Relaxed point defects in CdMg4Se5 (Cmc21)

Each is one defect in a periodic cell, named by the atoms that it adds and removes. Nearby atoms may have rearranged, and its site needn't be the most stable one. Unless it was free, the lattice is the bulk crystal's, which may come from another functional.

Mg in place of one Se atom (Cd6Mg25Se29, charge +2), relaxed in r2SCAN+rVV10:
60
Lattice="0 7.3207 -6.848 -10.5691 3.6604 0 0 7.3207 13.696" pbc="T T T"
Se -2.184 6.121 -4.224
Se -4.184 9.831 -4.217
Se -8.333 9.903 -4.248
Cd -10.358 8.476 -3.526
Mg -2.073 8.665 -3.458
Mg -6.302 8.596 -3.376
Mg -2.087 6.001 -1.761
Se -8.351 4.883 -0.802
Se -6.354 8.556 -0.812
Se -8.352 12.184 -0.842
Se -4.113 4.913 -0.732
Se -0.064 4.977 -0.676
Se -2.14 8.331 -0.695
Mg -4.229 2.416 0.046
Mg -6.297 6.156 0.038
Cd -10.49 13.459 -0.015
Cd -10.541 6.032 0.132
Mg -4.255 9.729 0.052
Mg -8.412 9.815 0.079
Mg -1.893 6.179 1.067
Se -6.188 6.133 2.606
Se -8.55 9.723 2.622
Se -4.238 9.701 2.623
Se -0.01 9.653 2.647
Se -6.341 13.376 2.618
Se -10.539 6.228 2.769
Cd -0.518 5.232 3.385
Mg -8.428 12.14 3.445
Mg -4.156 4.891 3.544
Mg -8.365 5.012 3.456
Mg -6.41 8.552 3.469
Mg -4.276 12.144 3.504
Cd -10.544 15.842 3.506
Mg -2.13 8.685 3.609
Se -0.069 4.967 6.029
Se -6.366 8.5 6.035
Se -8.389 12.149 6.015
Se -6.319 15.858 6.049
Se -4.167 4.836 6.077
Se -2.21 8.465 6.105
Se -4.261 12.15 6.088
Se -10.542 15.889 6.172
Mg -2.15 13.372 6.771
Mg -6.285 6.094 6.898
Mg -8.461 9.732 6.858
Mg -4.302 9.726 6.916
Cd -10.556 13.341 6.896
Mg -6.352 13.426 6.882
Mg -8.398 17.097 6.873
Mg -2.128 6.069 7.025
Se -8.398 9.757 9.439
Se -4.256 9.724 9.497
Se -6.399 13.492 9.471
Se -2.189 6.087 9.569
Se -0.024 9.641 9.564
Mg -4.428 12.122 10.24
Mg -6.357 8.474 10.316
Mg -8.434 12.16 10.323
Mg -2.174 8.512 10.372
Se -2.152 8.505 12.942

Mg in place of one Se atom (Cd6Mg25Se29, charge +4), relaxed in r2SCAN+rVV10:
60
Lattice="0 7.3207 -6.848 -10.5691 3.6604 0 0 7.3207 13.696" pbc="T T T"
Se -8.37 9.756 -4.301
Se -4.277 9.869 -4.323
Se -2.26 6.227 -4.037
Cd -0.008 4.852 -3.798
Mg -6.289 8.482 -3.486
Mg -2.198 8.787 -3.379
Mg -2.197 6.128 -1.311
Se -8.471 12.365 -1.031
Se -6.306 8.602 -0.919
Se -8.358 4.832 -0.801
Se -4.3 4.87 -0.84
Se -2.17 8.588 -0.835
Se -10.546 8.633 -0.75
Cd -0.045 2.262 -0.24
Mg -8.319 9.934 -0.239
Mg -6.342 6.196 -0.074
Mg -4.246 9.827 -0.055
Mg -4.343 2.452 -0.049
Cd -0.073 9.824 0.149
Mg -10.495 8.605 1.746
Se -6.504 6.272 2.531
Se -8.423 9.81 2.478
Se -4.198 9.928 2.505
Se -0.036 2.607 2.601
Se -6.442 13.424 2.584
Se -10.534 13.379 2.74
Mg -8.538 4.821 3.203
Mg -6.166 8.687 3.345
Mg -4.319 12.334 3.47
Mg -4.86 4.705 3.6
Mg -8.449 12.207 3.569
Cd -0.035 12.278 3.579
Mg -2.164 9.188 3.712
Cd -8.913 7.728 4.401
Se -6.562 8.551 5.906
Se -4.304 4.946 6.004
Se -4.305 12.171 6.037
Se -6.383 15.802 6.036
Se -0.055 4.994 6.108
Se -2.319 8.519 6.082
Se -8.482 12.162 6.086
Se -0.118 12.248 6.243
Mg -8.461 17.026 6.802
Mg -2.216 6.12 6.891
Mg -6.384 6.158 6.896
Mg -4.397 9.784 6.894
Mg -6.396 13.403 6.873
Cd -0.085 9.699 6.96
Mg -2.272 13.397 6.965
Mg -8.557 9.835 7.071
Se -2.196 6.103 9.435
Se -4.324 9.71 9.434
Se -6.405 13.418 9.428
Se -0.09 9.632 9.621
Se -8.433 9.795 9.574
Mg -6.389 8.498 10.34
Mg -2.263 8.489 10.319
Mg -4.43 12.096 10.268
Mg -8.452 12.217 10.333
Se -2.29 8.464 12.902

Mg in place of one Se atom (Cd6Mg25Se29, charge -2), relaxed in r2SCAN+rVV10:
60
Lattice="0 7.3207 -6.848 -10.5691 3.6604 0 0 7.3207 13.696" pbc="T T T"
Se -2.155 6.229 -4.193
Se -8.327 9.747 -4.162
Se -4.149 9.748 -4.248
Mg -1.558 8.876 -3.613
Mg -8.82 12.226 -3.372
Mg -6.234 8.526 -3.345
Cd -10.567 8.576 -3.324
Se -2.075 8.669 -1.033
Se -4.241 4.792 -0.917
Se -8.399 4.87 -0.785
Se -6.278 8.469 -0.76
Se -0.061 4.802 -0.67
Se -8.284 11.986 -0.714
Mg -2.167 6.229 -0.314
Mg -4.169 2.389 0.024
Mg -4.174 9.749 -0.008
Cd -10.433 13.34 0.023
Mg -6.284 6.028 0.074
Mg -8.473 9.585 0.122
Cd -0.039 1.71 0.876
Cd -1.308 4.146 2.034
Se -2.774 6.493 2.183
Se -6.556 6.038 2.635
Se -4.263 9.912 2.585
Se -6.353 13.466 2.615
Se -8.486 9.626 2.704
Se -10.525 13.329 2.704
Mg -4.39 4.884 3.353
Mg -6.289 8.49 3.358
Mg -2.176 8.608 3.382
Mg -8.395 12.079 3.416
Cd -10.527 15.882 3.439
Mg -4.243 12.293 3.485
Mg -9.928 7.667 3.942
Se -4.185 4.861 5.946
Se -6.316 8.462 5.984
Se -2.15 8.491 5.954
Se -8.324 12.161 5.998
Se -4.209 12.155 6.056
Se -6.333 15.849 6.068
Se -10.539 15.926 6.113
Se -10.464 8.635 6.282
Mg -2.112 6.072 6.819
Mg -4.237 9.708 6.815
Mg -6.278 6.032 6.872
Mg -8.318 9.779 6.942
Cd -10.525 13.382 6.854
Mg -6.289 13.433 6.892
Mg -2.126 13.427 6.934
Mg -8.4 17.124 6.958
Se -2.156 6.112 9.387
Se -4.211 9.764 9.38
Se -8.324 9.825 9.503
Se -10.556 13.353 9.495
Se -6.334 13.427 9.456
Mg -4.212 12.203 10.228
Mg -2.131 8.523 10.254
Mg -6.272 8.56 10.356
Mg -8.425 12.237 10.384
Se -2.23 8.406 12.75

Mg in place of one Se atom (Cd6Mg25Se29, charge -4), relaxed in r2SCAN+rVV10:
60
Lattice="0 7.3207 -6.848 -10.5691 3.6604 0 0 7.3207 13.696" pbc="T T T"
Se -8.389 9.591 -4.292
Se -2.298 6.134 -4.24
Se -4.407 9.706 -4.213
Mg -8.617 12.058 -3.545
Mg -2.108 8.657 -3.359
Mg -6.385 8.427 -3.302
Cd -0.088 5.054 -3.206
Cd -10.466 13.337 -1.793
Se -8.162 12.013 -0.901
Se -4.224 4.774 -0.79
Se -8.45 4.86 -0.807
Se -6.363 8.436 -0.752
Se -2.3 8.382 -0.755
Se -0.009 4.794 -0.631
Mg -6.345 5.986 0.021
Mg -4.233 2.365 0.07
Mg -2.105 6.027 0.079
Mg -8.479 9.731 0.061
Mg -4.256 9.69 0.072
Cd -0.304 1.969 1.431
Cd -9.146 7.458 2.539
Se -10.498 13.346 2.462
Se -6.322 6.069 2.604
Se -2.431 6.278 2.629
Se -7.986 10.014 2.562
Se -6.299 13.548 2.625
Se -4.104 9.861 2.662
Mg -1.033 4.321 3.427
Mg -6.147 8.528 3.446
Mg -1.984 8.635 3.446
Mg -8.434 12.319 3.445
Cd -10.555 15.76 3.37
Mg -4.326 4.802 3.491
Mg -4.25 12.27 3.463
Se -0.03 5.069 5.988
Se -6.328 8.495 6.034
Se -2.18 8.555 6.03
Se -8.369 12.223 6.027
Se -4.241 12.196 6.042
Se -6.377 15.849 6.023
Se -4.174 4.829 6.074
Se -0.03 12.264 6.056
Mg -8.484 9.755 6.789
Mg -6.302 6.036 6.889
Mg -2.084 6.108 6.881
Mg -4.266 9.767 6.854
Cd -10.562 13.428 6.95
Mg -6.317 13.45 6.903
Mg -2.144 13.478 6.902
Mg -8.466 17.135 6.86
Se -8.403 9.819 9.394
Se -4.222 9.778 9.424
Se -2.164 6.153 9.45
Se -6.368 13.348 9.468
Se -0.027 9.759 9.572
Mg -2.14 8.547 10.347
Mg -6.33 8.625 10.304
Mg -8.489 12.193 10.386
Mg -4.267 12.166 10.353
Se -2.213 8.496 12.852

Mg in place of one Se atom (Cd6Mg25Se29, charge +3, atomic moments summing to 0.3 μB), relaxed in r2SCAN+rVV10:
60
Lattice="0 7.3207 -6.848 -10.5691 3.6604 0 0 7.3207 13.696" pbc="T T T"
Se -8.33 9.884 -4.259
Se -2.204 6.139 -4.229
Se -4.235 9.806 -4.245
Cd -10.388 8.488 -3.618
Mg -6.325 8.521 -3.42
Mg -2.148 8.669 -3.418
Mg -2.057 5.992 -1.778
Se -6.317 8.537 -0.858
Se -8.352 12.202 -0.884
Se -8.317 4.856 -0.821
Se -4.057 4.926 -0.685
Se -0.026 4.975 -0.684
Se -2.119 8.326 -0.692
Mg -4.23 2.419 0.01
Cd -10.529 6.002 -0.021
Mg -6.277 6.145 0.002
Mg -8.36 9.816 -0.021
Cd -10.487 13.433 -0.003
Mg -4.245 9.703 0.059
Mg -1.755 6.145 1.018
Se -8.395 9.837 2.542
Se -0.036 2.465 2.648
Se -6.327 6.19 2.573
Se -4.268 9.762 2.615
Se -6.375 13.433 2.642
Se -0.005 9.668 2.65
Mg -8.444 4.984 3.417
Cd -10.486 8.614 3.493
Mg -6.359 8.579 3.519
Mg -8.433 12.214 3.511
Mg -4.315 12.208 3.488
Cd -10.541 15.874 3.507
Mg -4.668 4.697 3.679
Mg -2.158 9.055 3.73
Se -4.215 4.825 6.119
Se -0.054 4.965 6.095
Se -6.367 8.504 6.061
Se -2.22 8.494 6.142
Se -8.397 12.145 6.051
Se -4.256 12.14 6.065
Se -6.32 15.85 6.067
Se -10.553 15.876 6.172
Mg -2.157 13.363 6.764
Mg -6.324 6.111 6.943
Mg -8.436 9.743 6.908
Cd -10.551 13.344 6.945
Mg -6.335 13.416 6.871
Mg -8.405 17.079 6.861
Mg -2.161 6.087 6.983
Mg -4.318 9.746 6.961
Se -2.194 6.075 9.528
Se -4.257 9.734 9.526
Se -8.399 9.766 9.463
Se -6.389 13.443 9.453
Se -0.032 9.637 9.6
Mg -6.359 8.513 10.35
Mg -4.413 12.122 10.267
Mg -8.431 12.162 10.316
Mg -2.189 8.489 10.357
Se -2.169 8.484 12.92

Mg in place of one Se atom (Cd6Mg25Se29, charge +1, atomic moments summing to 0.3 μB), relaxed in r2SCAN+rVV10:
60
Lattice="0 7.3207 -6.848 -10.5691 3.6604 0 0 7.3207 13.696" pbc="T T T"
Se -8.31 9.826 -4.261
Se -2.183 6.124 -4.168
Se -4.167 9.932 -4.205
Cd -10.351 8.475 -3.408
Mg -6.241 8.604 -3.39
Mg -2.1 8.695 -3.42
Mg -2.103 6.037 -1.668
Se -8.349 4.881 -0.827
Se -4.158 4.9 -0.773
Se -6.344 8.55 -0.826
Se -8.341 12.167 -0.799
Se -2.152 8.387 -0.713
Se -0.071 4.983 -0.628
Mg -4.266 9.769 0.046
Mg -4.218 2.436 0.069
Cd -10.534 6.027 0.137
Mg -6.301 6.156 0.057
Mg -8.395 9.795 0.11
Cd -10.486 13.443 0.052
Mg -1.959 6.259 1.283
Se -6.236 6.131 2.615
Se -8.505 9.72 2.641
Se -4.321 9.843 2.608
Se -6.388 13.423 2.623
Se -0.108 9.58 2.696
Se -10.47 6.023 2.762
Cd -0.438 5.018 3.32
Mg -8.466 12.137 3.445
Mg -8.311 4.905 3.494
Mg -4.004 5.112 3.457
Mg -2.338 8.479 3.466
Mg -6.389 8.558 3.455
Cd -0.018 12.127 3.477
Mg -4.297 12.23 3.509
Se -4.163 4.865 6.017
Se -0.036 4.925 6.038
Se -6.349 8.506 6.033
Se -2.209 8.459 6.026
Se -8.383 12.151 6.023
Se -6.305 15.868 6.044
Se -4.238 12.175 6.098
Se -10.549 15.9 6.151
Mg -2.134 13.391 6.835
Mg -6.264 6.096 6.895
Mg -8.457 9.719 6.854
Mg -4.269 9.724 6.882
Cd -0.012 9.683 6.852
Mg -6.344 13.434 6.877
Mg -8.4 17.097 6.862
Mg -2.111 6.068 6.969
Se -8.431 9.755 9.442
Se -2.19 6.109 9.525
Se -4.247 9.723 9.468
Se -0.024 9.661 9.535
Se -6.379 13.489 9.462
Mg -4.405 12.119 10.239
Mg -6.363 8.513 10.307
Mg -8.438 12.17 10.3
Mg -2.159 8.518 10.358
Se -2.156 8.507 12.931

Mg in place of one Se atom (Cd6Mg25Se29, charge -1, atomic moments summing to 0.3 μB), relaxed in r2SCAN+rVV10:
60
Lattice="0 7.3207 -6.848 -10.5691 3.6604 0 0 7.3207 13.696" pbc="T T T"
Se -4.197 9.794 -4.289
Se -2.157 6.173 -4.187
Se -8.337 9.673 -4.181
Mg -1.8 8.779 -3.687
Mg -8.72 12.14 -3.479
Mg -6.229 8.495 -3.353
Cd -0.004 4.862 -3.273
Se -2.053 8.699 -1.092
Se -4.246 4.812 -0.915
Se -8.398 4.852 -0.763
Se -6.286 8.499 -0.776
Se -8.38 12.051 -0.836
Se -0.082 4.795 -0.601
Mg -2.179 6.259 -0.348
Mg -4.189 2.397 -0.022
Mg -4.167 9.764 -0.039
Mg -6.292 6.054 0.051
Mg -8.484 9.64 0.065
Cd -10.479 13.355 0.114
Cd -10.482 5.306 1.024
Cd -1.294 4.211 2.092
Se -2.776 6.497 2.161
Se -6.559 6.088 2.617
Se -4.228 9.906 2.554
Se -6.364 13.437 2.569
Se -8.43 9.695 2.654
Se -10.533 13.331 2.747
Mg -4.407 4.925 3.358
Mg -6.255 8.537 3.361
Mg -2.179 8.597 3.411
Mg -8.391 12.115 3.469
Mg -4.251 12.277 3.468
Cd -10.54 15.889 3.475
Mg -9.819 7.819 3.869
Se -4.201 4.877 5.939
Se -6.318 8.483 5.978
Se -2.149 8.478 5.971
Se -4.203 12.149 6.048
Se -8.344 12.156 6.032
Se -6.31 15.811 6.032
Se -10.538 15.923 6.135
Se -10.475 8.603 6.216
Mg -6.323 6.038 6.821
Mg -2.117 6.069 6.842
Mg -4.224 9.703 6.848
Mg -8.338 9.766 6.943
Cd -10.544 13.387 6.882
Mg -6.286 13.407 6.895
Mg -2.132 13.417 6.929
Mg -8.369 17.079 6.929
Se -2.155 6.125 9.419
Se -4.186 9.722 9.421
Se -8.34 9.808 9.5
Se -10.552 13.335 9.526
Se -6.326 13.405 9.459
Mg -4.229 12.162 10.232
Mg -6.287 8.526 10.314
Mg -2.098 8.517 10.357
Mg -8.418 12.219 10.39
Se -2.106 8.481 12.898

Mg in place of one Se atom (Cd6Mg25Se29, charge -3, atomic moments summing to 0.3 μB), relaxed in r2SCAN+rVV10:
60
Lattice="0 7.3207 -6.848 -10.5691 3.6604 0 0 7.3207 13.696" pbc="T T T"
Se -8.418 9.672 -4.267
Se -2.219 6.122 -4.246
Se -4.285 9.718 -4.218
Mg -6.346 8.496 -3.359
Mg -1.968 8.637 -3.412
Cd -0.065 4.928 -3.219
Cd -0.005 9.664 -1.553
Se -8.252 12.068 -0.932
Se -4.252 4.766 -0.808
Se -8.487 4.861 -0.777
Se -2.347 8.305 -0.779
Se -6.379 8.459 -0.803
Se -0.009 4.745 -0.616
Mg -6.358 6.011 -0.011
Mg -8.488 9.741 -0.004
Mg -4.259 2.361 0.057
Mg -2.124 5.966 0.078
Mg -4.268 9.681 0.054
Cd -0.218 2.038 1.194
Se -10.514 13.338 2.433
Se -7.966 10.051 2.478
Se -6.314 6.085 2.582
Se -2.314 6.167 2.648
Cd -9.07 7.495 2.576
Se -4.084 9.826 2.636
Se -6.299 13.548 2.612
Mg -8.628 4.819 3.317
Mg -6.15 8.558 3.433
Mg -1.977 8.585 3.421
Cd -0.003 12.095 3.351
Mg -8.444 12.334 3.424
Mg -4.309 4.814 3.477
Mg -4.27 12.236 3.465
Mg -0.855 4.401 3.702
Se -6.352 8.505 6.015
Se -2.205 8.539 6.007
Se -8.391 12.211 6.004
Se -4.268 12.186 6.046
Se -0.04 12.25 6.043
Se -6.395 15.839 6.042
Se -4.216 4.824 6.064
Se -0.059 5.065 6.153
Mg -8.465 9.777 6.831
Mg -6.336 6.061 6.881
Mg -2.163 6.132 6.933
Cd -0.019 9.75 6.915
Mg -4.277 9.76 6.861
Mg -6.346 13.432 6.905
Mg -2.16 13.444 6.882
Mg -8.486 17.112 6.863
Se -8.398 9.82 9.423
Se -4.225 9.801 9.432
Se -2.195 6.156 9.489
Se -0.026 9.71 9.546
Se -6.375 13.39 9.476
Mg -6.32 8.622 10.319
Mg -4.25 12.21 10.329
Mg -2.161 8.555 10.36
Mg -8.479 12.192 10.399
Se -2.219 8.492 12.87

Cd in place of one Se atom (Cd7Mg24Se29, charge +4), relaxed in r2SCAN+rVV10:
60
Lattice="0 7.3207 -6.848 -10.5691 3.6604 0 0 7.3207 13.696" pbc="T T T"
Se -4.257 9.907 -4.451
Se -8.42 9.811 -4.31
Se -2.123 6.102 -4.234
Mg -6.404 8.509 -3.49
Cd -10.528 8.582 -3.365
Mg -2.746 8.287 -3.269
Cd -10.319 5.943 -1.186
Se -8.11 4.737 -0.884
Se -6.26 8.548 -0.927
Se -2.131 8.79 -0.927
Se -4.065 4.896 -0.826
Se -8.368 12.121 -0.811
Se -0.001 4.891 -0.611
Mg -4.547 2.383 -0.287
Mg -2.057 6.452 -0.139
Mg -6.204 6.177 0.01
Mg -8.319 9.716 0.064
Mg -4.27 9.843 0.082
Cd -10.435 13.442 0.104
Cd -2.098 3.654 0.861
Se -2.089 5.993 2.461
Se -6.247 6.187 2.567
Se -4.183 9.714 2.618
Se -8.243 9.784 2.603
Se -6.263 13.335 2.623
Se -10.524 13.248 2.71
Mg -4.219 4.962 3.528
Mg -2.126 8.57 3.518
Mg -4.208 12.121 3.528
Mg -8.33 12.208 3.519
Cd -10.559 15.777 3.519
Mg -7.937 4.69 3.597
Mg -6.231 8.549 3.593
Cd -10.423 9.162 3.743
Se -4.219 4.895 6.04
Se -6.492 15.671 5.957
Se -2.168 8.439 6.064
Se -6.323 8.492 6.117
Se -8.407 12.109 6.079
Se -4.206 12.114 6.089
Se -0.011 4.961 6.219
Se -0.055 12.207 6.171
Mg -8.479 16.995 6.815
Mg -6.3 6.085 6.936
Mg -4.222 9.7 6.944
Cd -0.003 9.675 6.879
Mg -6.305 13.298 6.873
Mg -2.17 13.364 6.898
Mg -2.176 6.084 7.029
Mg -8.386 9.724 6.952
Se -6.206 13.438 9.438
Se -8.402 9.688 9.481
Se -4.222 9.695 9.538
Se -2.15 6.081 9.577
Se -10.486 13.319 9.685
Mg -6.345 8.42 10.237
Mg -8.219 12.085 10.21
Mg -4.178 12.11 10.234
Mg -2.149 8.489 10.322
Se -2.163 8.605 13.039

Cd in place of one Se atom (Cd7Mg24Se29, charge -2), relaxed in r2SCAN+rVV10:
60
Lattice="0 7.3207 -6.848 -10.5691 3.6604 0 0 7.3207 13.696" pbc="T T T"
Se -2.141 6.393 -4.271
Se -8.33 9.71 -4.252
Se -4.391 9.833 -4.31
Cd -0.039 5.01 -3.408
Mg -2.136 8.99 -3.448
Mg -6.32 8.45 -3.339
Mg -8.094 11.923 -2.976
Cd -10.274 13.362 -1.197
Se -8.399 4.878 -0.888
Se -4.196 4.867 -0.879
Se -2.177 8.543 -0.891
Se -0.029 4.887 -0.789
Se -6.3 8.446 -0.758
Se -8.106 11.888 -0.418
Mg -4.26 2.454 -0.028
Mg -6.316 6.009 0.049
Mg -2.108 6.152 -0.043
Mg -4.207 9.758 0.056
Cd -0.127 2.348 0.295
Mg -8.46 9.474 0.273
Se -2.389 6.414 2.475
Se -0.01 9.67 2.475
Se -6.346 6.073 2.636
Se -4.355 9.856 2.637
Se -6.389 13.452 2.711
Cd -10.029 6.151 2.843
Se -8.684 9.452 2.805
Mg -8.569 12.025 3.305
Cd -10.521 15.769 3.322
Mg -4.217 4.935 3.405
Mg -2.139 8.735 3.421
Mg -6.42 8.505 3.476
Mg -4.285 12.257 3.501
Cd -1.004 4.54 3.767
Se -8.357 12.175 5.924
Se -4.14 4.865 6.009
Se -2.174 8.531 6.005
Se -6.363 15.872 6.013
Se -10.553 15.95 6.041
Se -6.31 8.474 6.072
Se -4.204 12.195 6.072
Se -10.555 8.655 6.347
Cd -10.526 13.411 6.814
Mg -6.328 13.443 6.817
Mg -8.393 9.79 6.853
Mg -4.238 9.762 6.864
Mg -2.106 13.471 6.864
Mg -8.432 17.15 6.862
Mg -6.182 6.077 7.008
Mg -2.115 6.129 6.956
Se -8.36 9.839 9.431
Se -4.206 9.838 9.435
Se -6.311 13.409 9.396
Se -2.2 6.149 9.506
Se -10.556 13.428 9.474
Mg -2.116 8.583 10.248
Mg -4.153 12.3 10.244
Mg -6.314 8.59 10.296
Mg -8.42 12.233 10.286
Se -2.238 8.514 12.778

Cd in place of one Se atom (Cd7Mg24Se29, charge -4), loosely relaxed in r2SCAN+rVV10:
60
Lattice="0 7.3207 -6.848 -10.5691 3.6604 0 0 7.3207 13.696" pbc="T T T"
Se -2.432 6.065 -4.358
Se -8.161 9.628 -4.358
Se -4.371 9.758 -4.235
Mg -6.307 8.363 -3.323
Mg -2.35 8.497 -3.338
Cd -10.534 10.384 -3.264
Cd -0.221 9.706 -1.465
Se -0.053 5.097 -1.045
Se -8.446 4.884 -0.865
Se -4.242 4.766 -0.791
Se -6.449 8.464 -0.762
Se -8.293 12.142 -0.844
Se -2.516 8.346 -0.686
Mg -4.257 2.352 0.048
Mg -6.356 6.017 0.048
Mg -8.552 9.767 0.016
Mg -2.115 5.994 0.134
Mg -4.4 9.738 0.134
Cd -0.257 2.625 0.166
Se -10.56 13.324 2.446
Se -5.957 6.127 2.598
Se -8.267 9.89 2.562
Se -6.344 13.454 2.612
Cd -10.451 5.703 2.668
Se -1.915 6.055 2.69
Se -4.212 9.783 2.698
Cd -0.005 12.088 3.338
Mg -8.028 4.809 3.367
Mg -6.333 8.507 3.435
Mg -2.033 8.516 3.366
Mg -4.262 12.223 3.442
Mg -8.506 12.266 3.417
Mg -3.958 4.807 3.491
Cd -10.211 8.223 3.496
Se -6.362 8.517 6.022
Se -2.175 8.53 5.972
Se -8.39 12.205 6.003
Se -4.27 12.18 6
Se -0.025 12.264 6.027
Se -6.379 15.825 6.005
Se -4.213 4.837 6.074
Se -10.531 8.68 6.296
Mg -4.256 9.753 6.793
Mg -2.164 13.445 6.837
Mg -8.462 17.14 6.842
Mg -6.331 6.085 6.882
Mg -2.112 6.111 6.859
Mg -8.421 9.801 6.926
Mg -6.332 13.43 6.901
Cd -0.006 9.758 6.988
Se -2.199 6.112 9.421
Se -4.252 9.702 9.357
Se -8.372 9.797 9.488
Se -6.365 13.294 9.462
Se -0.028 9.855 9.567
Mg -2.084 8.552 10.171
Mg -6.309 8.537 10.302
Mg -4.282 12.064 10.335
Mg -8.56 12.23 10.303
Se -2.318 8.443 12.68

Cd in place of one Se atom (Cd7Mg24Se29, charge +3, atomic moments summing to 0.5 μB), relaxed in r2SCAN+rVV10:
60
Lattice="0 7.3207 -6.848 -10.5691 3.6604 0 0 7.3207 13.696" pbc="T T T"
Se -4.259 9.897 -4.357
Se -8.389 9.751 -4.278
Se -2.146 6.129 -4.248
Mg -2.427 8.446 -3.371
Mg -6.326 8.481 -3.438
Cd -10.563 8.578 -3.386
Mg -7.976 11.977 -3.246
Cd -10.388 5.937 -1.118
Se -8.17 4.726 -0.897
Se -6.3 8.54 -0.879
Se -2.14 8.66 -0.905
Se -4.155 4.882 -0.842
Se -8.384 12.136 -0.801
Se -0.019 4.883 -0.621
Mg -4.41 2.454 -0.122
Mg -2.157 6.274 -0.139
Mg -6.239 6.143 -0.015
Mg -4.257 9.807 0.037
Mg -8.364 9.72 0.058
Cd -10.508 13.411 0.095
Cd -1.493 3.391 1.445
Se -2.179 6.11 2.472
Se -6.317 6.178 2.556
Se -4.214 9.74 2.591
Se -8.312 9.792 2.603
Se -6.295 13.384 2.624
Se -10.542 13.294 2.708
Mg -4.257 4.98 3.497
Mg -6.271 8.555 3.538
Mg -2.144 8.595 3.5
Mg -8.366 12.221 3.507
Mg -4.225 12.152 3.479
Cd -10.557 15.82 3.509
Cd -10.52 9.048 3.652
Se -4.229 4.883 6.025
Se -2.17 8.462 6.048
Se -4.198 12.134 6.041
Se -6.376 15.751 5.983
Se -6.319 8.495 6.071
Se -8.394 12.131 6.067
Se -0.012 4.937 6.164
Se -0.017 12.208 6.165
Mg -6.288 13.348 6.842
Mg -8.427 16.979 6.839
Mg -6.304 6.095 6.928
Mg -8.391 9.724 6.9
Mg -4.23 9.729 6.908
Cd -0.001 9.678 6.902
Mg -2.149 13.37 6.874
Mg -2.169 6.086 6.966
Se -8.394 9.694 9.439
Se -6.257 13.428 9.407
Se -2.156 6.089 9.516
Se -4.218 9.751 9.483
Se -10.528 13.31 9.679
Mg -8.267 12.092 10.2
Mg -6.312 8.483 10.262
Mg -2.197 8.488 10.321
Mg -4.22 12.161 10.274
Se -2.192 8.557 12.993

Cd in place of one Se atom (Cd7Mg24Se29, charge -3, atomic moments summing to 0.3 μB), loosely relaxed in r2SCAN+rVV10:
60
Lattice="0 7.3207 -6.848 -10.5691 3.6604 0 0 7.3207 13.696" pbc="T T T"
Se -2.432 5.97 -4.37
Se -8.196 9.65 -4.388
Se -4.316 9.774 -4.237
Mg -6.309 8.404 -3.356
Cd -0.004 6.665 -3.266
Mg -2.433 8.331 -3.326
Cd -0.013 9.729 -1.38
Se -0.015 5.075 -1.023
Se -8.38 4.868 -0.909
Se -4.21 4.805 -0.797
Se -6.383 8.485 -0.784
Se -8.223 12.094 -0.798
Se -2.363 8.445 -0.735
Mg -4.237 2.377 0.031
Mg -6.325 6.037 0.01
Cd -0.057 2.565 0.123
Mg -2.082 6.044 0.078
Mg -8.515 9.71 0.064
Mg -4.33 9.771 0.092
Se -10.558 13.307 2.414
Se -6.133 6.141 2.586
Se -2.051 6.105 2.638
Se -8.383 9.777 2.622
Se -6.371 13.41 2.626
Cd -10.554 5.697 2.695
Se -4.22 9.787 2.659
Cd -0.005 12.072 3.322
Mg -2.035 8.558 3.382
Mg -8.534 12.206 3.417
Mg -4.26 12.221 3.445
Mg -8.061 4.71 3.458
Mg -4.091 4.866 3.468
Cd -10.483 8.282 3.524
Mg -6.325 8.545 3.452
Se -6.351 8.527 6.031
Se -2.172 8.545 5.974
Se -8.404 12.208 6.003
Se -4.265 12.184 6
Se -0.022 12.261 6.01
Se -6.349 15.83 6.01
Se -4.197 4.869 6.052
Se -10.547 8.701 6.307
Mg -4.244 9.765 6.821
Mg -2.157 13.45 6.812
Mg -8.454 17.119 6.789
Mg -6.286 6.114 6.909
Mg -2.122 6.145 6.893
Mg -8.414 9.811 6.924
Mg -6.336 13.424 6.882
Cd -0.009 9.769 7.003
Se -4.261 9.665 9.384
Se -6.368 13.329 9.449
Se -2.198 6.13 9.451
Se -8.376 9.793 9.483
Se -0.028 9.887 9.578
Mg -2.068 8.571 10.219
Mg -6.334 8.504 10.3
Mg -4.334 12.031 10.327
Mg -8.562 12.238 10.256
Se -2.235 8.497 12.749
